Relaxed structures from a DFT study of P on N's site at the threading screw (c-type) dislocation in GaN (P63mc)

They can include metastable forms and reference structures, such as a clean host or a free molecule. Learned potentials proposed many of the starting structures, and made any amorphous part.

The defect in the dipole's cell (Ga336N335P), relaxed in r2SCAN:
672
Lattice="17.5781 -19.2567 2.5678 20.6375 19.2567 -2.5087 0 0 10.3674" pbc="T T T"
N 15.393 13.291 -1.397
N 16.966 10.53 -1.337
N 23.313 10.572 -1.302
N 24.905 13.334 -1.292
N 20.143 10.546 -1.242
N 18.566 13.299 -1.193
N 21.736 13.322 -1.164
N 20.151 16.076 -0.96
N 23.316 16.093 -0.996
Ga 13.743 8.699 -0.91
Ga 26.509 8.75 -0.882
Ga 15.346 11.449 -0.802
Ga 15.332 5.95 -0.652
Ga 24.89 6.023 -0.666
Ga 16.933 8.701 -0.68
Ga 23.315 8.742 -0.661
Ga 24.924 11.486 -0.73
Ga 20.127 8.715 -0.593
Ga 18.539 11.449 -0.619
Ga 21.731 11.473 -0.596
Ga 16.952 14.192 -0.58
Ga 18.525 5.964 -0.502
Ga 21.714 5.982 -0.504
Ga 20.143 14.208 -0.467
Ga 23.332 14.224 -0.511
N 4.257 3.247 -0.253
Ga 16.935 3.214 -0.319
Ga 20.119 3.227 -0.269
Ga 23.295 3.247 -0.334
Ga 18.557 16.953 -0.26
Ga 21.731 16.965 -0.233
Ga 12.194 0.463 0.024
Ga 15.372 0.466 -0.002
Ga 18.549 0.47 0.014
Ga 21.721 0.487 0.025
Ga 24.906 0.513 0.005
N 32.759 3.226 0.009
P 30.317 0.422 0.103
N 7.5 3.236 0.06
N 9.269 0.392 0.235
Ga 2.641 2.292 0.227
Ga 16.995 -2.288 0.33
Ga 23.371 -2.266 0.407
Ga 5.834 2.29 0.352
Ga 34.424 2.267 0.374
N 28.27 -3.155 0.546
Ga 13.819 -2.286 0.486
N 9.05 5.955 0.508
N 31.216 6.005 0.486
Ga 26.594 -2.216 0.648
N 29.441 3.451 0.736
N 10.615 8.709 0.704
N 29.65 8.753 0.745
Ga 24.977 -5.013 0.798
N 8.953 -3.146 0.778
Ga 31.119 2.551 0.824
N 10.738 3.217 0.812
N 7.436 -5.922 0.921
Ga 12.243 -5.025 0.912
Ga 10.636 -2.243 0.941
Ga 9.05 2.388 0.875
Ga 7.392 5.035 0.876
Ga 32.859 5.043 0.852
N 27.994 6.064 0.939
N 12.214 5.947 0.978
N 13.784 8.697 1.045
Ga 10.652 -7.77 1.146
Ga 26.565 -7.778 1.096
N 31.404 -3.181 1.148
N 26.454 8.775 1.073
Ga 28.159 -4.982 1.216
Ga 8.982 7.782 1.157
N 15.387 11.436 1.152
N 24.891 11.513 1.225
N 5.828 -3.163 1.315
N 26.357 3.295 1.347
N 15.358 5.92 1.304
N 24.851 6.006 1.286
N 16.954 8.683 1.273
N 23.289 8.742 1.291
N 18.554 11.45 1.333
Ga 9.068 -4.984 1.366
N 13.788 3.138 1.444
Ga 10.576 5.026 1.397
Ga 29.643 5.188 1.385
N 21.7 5.955 1.448
N 20.125 8.704 1.358
N 21.721 11.484 1.356
N 16.993 14.201 1.371
N 23.318 14.257 1.442
Ga 7.48 -7.765 1.502
Ga 29.735 -7.788 1.456
N 34.567 -3.193 1.501
N 30.11 -0.331 1.541
N 18.532 5.933 1.451
Ga 12.156 7.787 1.544
N 20.152 14.231 1.485
Ga 29.841 -2.192 1.636
N 16.95 3.166 1.637
N 23.27 3.197 1.621
Ga 28.084 7.872 1.562
Ga 31.344 -5.041 1.655
N 7.172 -0.372 1.662
Ga 27.949 2.233 1.7
N 20.117 3.183 1.686
Ga 13.754 10.535 1.652
Ga 26.514 10.595 1.723
N 18.595 16.99 1.691
N 21.745 17.004 1.72
Ga 5.885 -5.028 1.786
N 1.063 -0.41 1.842
N 4.186 -0.389 1.801
N 33.014 -0.371 1.806
Ga 26.483 5.129 1.836
Ga 15.337 7.781 1.845
Ga 15.377 13.252 1.837
Ga 7.408 -2.252 1.89
N 36.14 -0.416 1.893
Ga 13.739 5.028 1.874
Ga 24.905 7.847 1.857
Ga 16.949 10.521 1.893
Ga 23.328 10.574 1.93
Ga 24.935 13.329 1.938
N 12.245 0.292 1.979
N 15.398 0.395 1.953
N 18.558 0.419 1.968
N 21.715 0.435 1.979
N 24.884 0.435 1.97
Ga 18.533 7.79 2.001
Ga 21.724 7.811 2.006
Ga 20.142 10.542 1.988
Ga 18.564 13.27 2.033
Ga 32.961 -2.289 2.121
Ga 12.218 2.22 2.058
Ga 16.932 5.042 2.104
Ga 23.309 5.079 2.087
Ga 21.746 13.302 2.066
N 18.617 -16.019 2.245
Ga 4.267 -2.277 2.186
N 2.629 2.357 2.182
Ga 20.122 5.056 2.169
Ga 23.346 16.059 2.233
N 15.386 -16.035 2.301
N 17.005 -2.34 2.284
N 20.19 -2.329 2.273
Ga 8.811 0.345 2.308
Ga 15.362 2.288 2.324
N 5.811 2.384 2.3
Ga 24.882 2.363 2.288
N 34.439 2.362 2.33
Ga 20.165 16.034 2.27
N 13.832 -2.362 2.437
N 23.39 -2.321 2.368
Ga 18.534 2.301 2.405
Ga 21.706 2.322 2.409
N 16.998 -13.293 2.502
N 20.213 -13.283 2.511
N 18.604 -5.076 2.493
N 21.803 -5.068 2.548
N 18.604 -10.552 2.61
N 17.005 -7.818 2.635
N 20.206 -7.811 2.625
N 15.414 -5.083 2.588
N 26.617 -2.331 2.621
Ga 2.629 0.467 2.583
Ga 5.732 0.478 2.583
Ga 34.57 0.455 2.649
N 13.784 -13.291 2.652
N 23.427 -13.284 2.694
N 15.399 -10.557 2.686
N 21.812 -10.546 2.69
Ga 16.98 -0.457 2.707
Ga 20.133 -0.45 2.714
Ga 31.475 0.515 2.672
Ga 37.705 0.458 2.652
N 31.195 2.448 2.723
Ga 17.017 -16.972 2.791
N 13.812 -7.816 2.799
N 23.408 -7.803 2.767
N 25.003 -5.064 2.756
Ga 13.834 -0.461 2.757
Ga 23.257 -0.432 2.751
N 8.965 2.271 2.83
N 7.42 5.062 2.829
N 32.836 5.087 2.808
N 12.201 -10.528 2.914
N 25.015 -10.544 2.925
N 12.233 -5.091 2.863
N 10.682 -2.42 2.9
Ga 26.161 -0.561 2.943
Ga 18.597 -3.209 2.987
Ga 21.775 -3.2 3.032
Ga 4.209 3.216 2.973
Ga 15.41 -14.233 3.122
Ga 18.606 -14.221 3.057
Ga 21.794 -14.217 3.147
N 10.612 -7.765 3.103
N 26.604 -7.785 3.052
Ga 15.434 -3.215 3.072
Ga 10.717 -0.535 3.11
N 9.025 7.766 3.115
Ga 17.011 -11.478 3.239
Ga 20.198 -11.468 3.243
Ga 17.018 -5.969 3.21
Ga 20.196 -5.959 3.192
N 28.215 -5.015 3.176
Ga 24.963 -3.21 3.22
Ga 15.425 -8.727 3.345
Ga 18.606 -8.719 3.262
Ga 21.79 -8.711 3.332
Ga 23.378 -5.953 3.327
N 9.015 -4.987 3.326
Ga 7.379 3.182 3.272
Ga 32.872 3.21 3.253
N 29.601 5.054 3.328
Ga 13.823 -11.473 3.389
Ga 23.382 -11.465 3.408
N 29.782 -7.792 3.413
Ga 13.85 -5.978 3.388
Ga 12.301 -3.242 3.368
N 10.621 4.97 3.358
Ga 24.975 -8.707 3.548
N 7.433 -7.742 3.46
N 12.196 7.747 3.502
N 28.053 7.817 3.516
Ga 12.239 -8.701 3.576
Ga 26.573 -5.938 3.624
N 31.419 -5.077 3.614
N 29.948 -2.278 3.62
N 13.789 10.511 3.609
Ga 10.65 -11.441 3.691
Ga 10.657 -5.931 3.731
N 5.853 -4.974 3.743
N 27.893 2.2 3.68
Ga 8.975 5.925 3.732
Ga 31.279 5.941 3.724
N 26.486 10.577 3.677
Ga 28.26 -3.182 3.763
N 7.442 -2.166 3.848
Ga 29.591 3.167 3.828
N 13.785 4.982 3.832
N 26.44 5.063 3.788
N 15.37 7.755 3.8
N 24.885 7.817 3.81
N 16.983 10.502 3.847
N 15.434 13.219 3.792
Ga 9.064 -8.679 3.908
Ga 28.15 -8.711 3.88
Ga 10.565 8.693 3.932
N 20.154 10.534 3.94
N 23.318 10.565 3.883
N 24.908 13.332 3.892
Ga 29.762 -5.96 4.043
Ga 9.087 -3.163 3.983
N 12.233 2.174 4.003
Ga 10.558 3.136 4.004
N 23.287 5.043 4.041
N 18.551 7.767 3.954
N 21.721 7.792 3.958
Ga 29.698 8.724 3.972
N 18.594 13.269 3.983
N 21.747 13.314 4.019
N 33.052 -2.276 4.069
N 4.276 -2.228 4.14
N 16.954 5.008 4.058
N 20.125 5.024 4.122
Ga 7.484 -5.922 4.15
N 24.828 2.275 4.239
Ga 12.145 5.928 4.206
Ga 28.087 5.99 4.181
N 20.174 16.062 4.224
N 23.325 16.09 4.188
N 15.367 2.243 4.277
Ga 13.742 8.687 4.275
Ga 26.51 8.742 4.306
Ga 31.445 -3.292 4.362
N 18.536 2.261 4.359
N 21.697 2.273 4.361
Ga 15.364 11.4 4.393
Ga 5.912 -3.172 4.541
N 2.684 0.51 4.533
N 5.871 0.543 4.514
Ga 26.476 3.25 4.528
Ga 15.332 5.945 4.533
Ga 24.899 6.001 4.517
Ga 16.94 8.683 4.507
Ga 23.32 8.734 4.523
Ga 24.926 11.483 4.455
N 31.564 0.509 4.574
N 34.621 0.505 4.592
N 37.742 0.502 4.601
Ga 20.132 8.707 4.59
Ga 18.553 11.429 4.565
Ga 21.737 11.466 4.587
Ga 16.986 14.144 4.599
N 17.015 -16.91 4.747
Ga 34.584 -3.257 4.72
Ga 29.986 -0.56 4.734
N 13.767 -0.514 4.712
N 16.956 -0.497 4.66
N 20.124 -0.49 4.665
N 23.271 -0.482 4.697
Ga 13.729 3.199 4.667
Ga 18.527 5.958 4.683
Ga 21.715 5.98 4.679
Ga 20.154 14.196 4.717
Ga 23.338 14.221 4.673
N 26.336 -0.493 4.799
N 18.583 -3.234 4.941
Ga 7.52 -0.4 4.902
Ga 27.976 0.495 4.862
N 4.264 3.247 4.93
Ga 16.932 3.212 4.865
Ga 20.114 3.227 4.917
Ga 23.29 3.255 4.851
Ga 18.581 16.932 4.924
N 18.605 -14.17 5.011
N 15.383 -3.239 5.027
N 21.785 -3.228 4.986
Ga 33.068 -0.528 5.043
Ga 4.285 -0.446 5.037
Ga 21.743 16.961 4.951
N 15.402 -14.174 5.076
N 21.802 -14.163 5.1
N 20.2 -5.969 5.146
Ga 1.105 -0.461 5.073
Ga 36.172 -0.478 5.127
N 10.467 -0.407 5.089
N 17.002 -11.443 5.192
N 20.205 -11.437 5.196
N 18.603 -8.707 5.215
N 16.997 -5.974 5.163
N 25.002 -3.225 5.175
Ga 12.193 0.462 5.209
Ga 15.367 0.466 5.182
Ga 18.537 0.47 5.198
Ga 21.689 0.485 5.216
Ga 24.802 0.541 5.241
N 7.503 3.237 5.244
N 32.854 3.229 5.196
N 13.798 -11.444 5.345
N 15.399 -8.71 5.299
N 21.807 -8.706 5.285
N 13.791 -5.969 5.344
N 23.405 -5.968 5.282
N 12.164 -3.21 5.331
N 23.406 -11.448 5.361
N 9.271 0.393 5.419
Ga 2.65 2.293 5.41
Ga 15.421 -16.055 5.521
Ga 18.61 -16.046 5.472
N 12.195 -8.705 5.532
N 25.005 -8.722 5.504
Ga 16.991 -2.289 5.514
Ga 20.171 -2.284 5.502
Ga 5.838 2.291 5.536
N 10.598 -11.463 5.65
N 26.6 -5.975 5.581
Ga 23.357 -2.27 5.59
Ga 34.498 2.263 5.555
Ga 17.009 -13.304 5.73
Ga 20.194 -13.295 5.74
N 10.591 -5.936 5.69
Ga 18.597 -5.042 5.723
N 28.241 -3.233 5.706
Ga 13.818 -2.286 5.67
N 31.227 5.946 5.678
N 9.051 5.954 5.691
Ga 18.602 -10.549 5.84
N 28.189 -8.736 5.838
Ga 15.418 -5.044 5.82
Ga 21.781 -5.036 5.777
Ga 31.312 2.209 5.828
N 29.57 3.132 5.812
Ga 13.826 -13.304 5.884
Ga 23.375 -13.302 5.92
Ga 15.418 -10.553 5.917
Ga 21.787 -10.546 5.919
N 9.018 -8.694 5.864
Ga 17.01 -7.798 5.866
Ga 20.194 -7.794 5.855
Ga 26.559 -2.278 5.873
N 10.615 8.706 5.888
N 29.655 8.728 5.928
Ga 13.828 -7.797 6.03
Ga 23.38 -7.793 5.996
N 29.793 -5.982 6.004
Ga 24.963 -5.033 5.989
N 8.953 -3.146 5.962
N 10.74 3.218 5.997
Ga 32.88 5.006 6.045
Ga 12.232 -10.55 6.144
N 7.436 -5.922 6.106
Ga 12.241 -5.026 6.096
Ga 10.636 -2.243 6.125
Ga 9.053 2.389 6.06
Ga 7.394 5.035 6.06
N 28.056 5.962 6.13
Ga 24.971 -10.558 6.152
N 12.215 5.947 6.162
N 13.784 8.699 6.23
Ga 10.649 -7.771 6.331
Ga 26.555 -7.801 6.277
N 31.559 -3.377 6.302
Ga 8.981 7.78 6.342
N 26.48 8.736 6.26
N 15.376 11.452 6.345
Ga 28.132 -5.061 6.395
N 24.9 11.499 6.409
N 5.831 -3.163 6.499
N 26.435 3.205 6.488
Ga 29.696 4.972 6.474
N 15.359 5.921 6.489
N 24.873 5.975 6.468
N 16.952 8.688 6.46
N 20.13 8.699 6.543
N 23.301 8.729 6.475
N 18.559 11.438 6.517
N 21.725 11.478 6.54
N 17.003 14.163 6.55
Ga 29.735 -7.814 6.641
Ga 9.068 -4.984 6.55
N 30.331 -0.744 6.617
N 13.788 3.138 6.628
Ga 10.578 5.026 6.581
N 18.533 5.935 6.636
N 21.707 5.953 6.633
N 23.32 14.253 6.627
Ga 7.479 -7.766 6.687
N 34.637 -3.261 6.666
Ga 29.891 -2.596 6.685
Ga 12.157 7.788 6.729
Ga 28.112 7.804 6.734
N 20.151 14.225 6.671
N 7.176 -0.371 6.846
N 16.951 3.167 6.821
N 23.286 3.2 6.806
Ga 13.748 10.54 6.838
Ga 31.388 -5.165 6.891
N 20.121 3.185 6.871
Ga 26.524 10.571 6.903
N 18.576 16.976 6.88
N 21.739 17.002 6.905
Ga 5.886 -5.028 6.97
N 33.212 -0.535 6.969
N 1.087 -0.415 7.025
N 4.196 -0.389 6.985
N 27.801 0.383 7.01
Ga 28.042 2.284 7.023
Ga 26.502 5.071 6.989
Ga 15.336 7.783 7.029
Ga 24.919 7.825 7.038
Ga 15.346 13.291 7.018
Ga 7.41 -2.251 7.073
N 36.201 -0.44 7.079
N 15.394 0.395 7.137
Ga 13.74 5.028 7.059
Ga 16.941 10.532 7.078
Ga 23.334 10.565 7.113
Ga 24.938 13.321 7.121
N 12.243 0.291 7.163
N 18.548 0.42 7.152
N 21.692 0.431 7.168
N 24.788 0.439 7.177
Ga 12.219 2.22 7.242
Ga 18.533 7.793 7.186
Ga 21.729 7.808 7.19
Ga 20.145 10.536 7.174
Ga 18.565 13.254 7.221
Ga 21.747 13.299 7.25
Ga 33.035 -2.416 7.3
Ga 16.933 5.043 7.288
Ga 23.315 5.075 7.276
N 18.633 -16.015 7.427
Ga 4.272 -2.277 7.369
N 2.638 2.357 7.367
Ga 20.125 5.057 7.353
Ga 23.343 16.057 7.417
N 15.43 -16.02 7.476
N 16.998 -2.34 7.468
N 20.176 -2.33 7.457
N 23.355 -2.325 7.546
Ga 8.813 0.347 7.493
Ga 15.363 2.288 7.508
Ga 24.894 2.343 7.47
N 34.492 2.321 7.513
N 5.816 2.385 7.485
Ga 20.158 16.032 7.453
N 13.828 -2.363 7.621
Ga 18.536 2.301 7.589
Ga 21.713 2.317 7.588
N 17.007 -13.288 7.685
N 20.217 -13.281 7.694
N 18.599 -5.078 7.677
N 21.79 -5.071 7.731
Ga 31.626 0.199 7.686
N 13.793 -13.292 7.841
N 18.605 -10.551 7.793
N 17.003 -7.819 7.819
N 20.203 -7.812 7.808
N 15.41 -5.086 7.773
N 26.534 -2.324 7.817
Ga 34.637 0.423 7.832
Ga 2.641 0.467 7.768
Ga 5.737 0.479 7.767
Ga 37.735 0.454 7.836
N 31.351 2.097 7.766
N 23.427 -13.286 7.877
N 15.398 -10.558 7.871
N 21.812 -10.547 7.873
N 24.98 -5.062 7.945
Ga 13.832 -0.462 7.941
Ga 16.976 -0.457 7.891
Ga 20.125 -0.45 7.899
Ga 23.252 -0.437 7.941
Ga 17.042 -16.97 7.974
N 13.807 -7.823 7.983
N 23.402 -7.807 7.951
N 12.23 -5.094 8.048
Ga 26.336 -0.402 7.977
N 8.968 2.273 8.016
N 32.83 5.016 8.001
N 7.423 5.065 8.014
N 25.011 -10.553 8.108
N 12.194 -10.547 8.1
N 10.68 -2.422 8.085
Ga 29.132 -0.54 8.057
Ga 18.612 -14.219 8.241
N 26.587 -7.811 8.233
Ga 18.59 -3.21 8.171
Ga 21.76 -3.202 8.214
Ga 4.214 3.218 8.158
Ga 15.423 -14.229 8.306
Ga 21.796 -14.218 8.331
N 10.609 -7.774 8.287
Ga 15.43 -3.217 8.256
Ga 10.716 -0.537 8.295
N 9.027 7.771 8.299
Ga 17.012 -11.476 8.423
Ga 20.198 -11.467 8.427
Ga 18.604 -8.72 8.446
Ga 17.014 -5.97 8.394
Ga 20.189 -5.961 8.377
N 28.156 -5.086 8.351
Ga 24.929 -3.186 8.401
Ga 32.839 3.1 8.39
N 29.631 5.064 8.44
Ga 15.423 -8.729 8.53
Ga 21.786 -8.713 8.516
Ga 23.366 -5.955 8.51
N 9.014 -4.992 8.51
Ga 7.382 3.184 8.457
N 10.622 4.973 8.543
Ga 13.823 -11.479 8.575
Ga 23.38 -11.469 8.593
N 7.436 -7.754 8.644
N 29.778 -7.791 8.597
Ga 13.846 -5.982 8.572
Ga 12.298 -3.245 8.552
N 29.666 -2.412 8.58
Ga 24.963 -8.72 8.735
N 12.197 7.754 8.686
N 28.061 7.824 8.689
Ga 12.234 -8.714 8.759
Ga 26.527 -5.974 8.815
N 31.37 -5.016 8.838
N 13.784 10.528 8.794
Ga 10.644 -11.482 8.873
Ga 10.655 -5.938 8.915
N 5.853 -4.978 8.927
Ga 28.068 -3.266 8.933
N 27.901 2.398 8.938
N 26.43 5.096 8.947
Ga 8.976 5.929 8.916
Ga 31.291 5.942 8.89
N 26.487 10.58 8.857
N 7.439 -2.168 9.032
N 13.786 4.985 9.016
N 15.368 7.763 8.984
N 24.882 7.829 8.99
Ga 9.063 -8.698 9.091
Ga 28.145 -8.712 9.065
N 18.545 7.777 9.138
N 21.718 7.796 9.142
Ga 10.567 8.702 9.115
Ga 29.735 -5.953 9.233
Ga 9.085 -3.167 9.167
N 33.057 -2.402 9.243
N 12.235 2.175 9.187
Ga 10.56 3.139 9.188
Ga 29.482 3.349 9.206
N 16.954 5.011 9.242
N 23.289 5.043 9.23
Ga 29.704 8.726 9.155
Ga 7.483 -5.93 9.333
N 4.272 -2.229 9.325
N 20.124 5.026 9.306
N 24.851 2.281 9.426
Ga 12.146 5.933 9.39
Ga 28.076 6.016 9.351
Ga 31.286 -3.122 9.545
N 31.363 -0.337 9.499
N 15.37 2.245 9.461
N 18.54 2.262 9.542
N 21.704 2.273 9.541
Ga 5.909 -3.175 9.725
N 2.672 0.508 9.719
N 5.866 0.542 9.698
N 16.964 -0.495 9.845
N 34.549 0.481 9.784
N 37.715 0.496 9.788
Ga 26.426 3.336 9.768
N 17.035 -16.915 9.932
Ga 34.579 -3.309 9.91
N 13.77 -0.512 9.896
N 20.145 -0.486 9.853
N 23.323 -0.476 9.896
N 26.52 -0.443 9.95
Ga 13.731 3.201 9.851
N 18.588 -3.232 10.126
Ga 7.516 -0.402 10.086
N 18.609 -14.17 10.195
N 15.385 -3.238 10.212
N 21.795 -3.223 10.172
Ga 33.064 -0.638 10.216
Ga 4.278 -0.447 10.221
Ga 27.991 0.806 10.168
N 15.407 -14.185 10.262
N 21.805 -14.16 10.285
N 16.998 -5.975 10.348
N 20.204 -5.967 10.331
Ga 1.09 -0.461 10.258
Ga 36.141 -0.484 10.31
N 10.467 -0.407 10.273
N 17.003 -11.445 10.376
N 20.207 -11.435 10.38
N 18.604 -8.707 10.399
N 25.023 -3.197 10.366
N 13.794 -11.465 10.53
N 23.409 -11.444 10.547
N 15.398 -8.716 10.484
N 21.811 -8.702 10.47
N 13.793 -5.969 10.528
N 23.414 -5.958 10.468
N 12.165 -3.209 10.514
Ga 15.434 -16.066 10.708
Ga 18.618 -16.045 10.657
N 12.198 -8.706 10.714
N 25.012 -8.712 10.692
Ga 20.178 -2.283 10.685
N 10.607 -11.464 10.828
N 26.617 -5.949 10.775
Ga 17.01 -13.306 10.914
Ga 20.196 -13.294 10.924
N 10.593 -5.936 10.873
Ga 18.599 -5.042 10.907
Ga 18.602 -10.549 11.024
N 9.022 -8.695 11.046
N 28.192 -8.724 11.022
Ga 17.01 -7.801 11.05
Ga 20.196 -7.792 11.039
Ga 15.419 -5.044 11.003
Ga 21.787 -5.033 10.961
Ga 13.816 -13.335 11.061
Ga 23.377 -13.298 11.105
Ga 15.414 -10.562 11.1
Ga 21.789 -10.542 11.103
Ga 13.829 -7.797 11.213
Ga 23.385 -7.786 11.18
N 29.784 -5.955 11.189
Ga 12.237 -10.55 11.325
Ga 24.975 -10.551 11.337
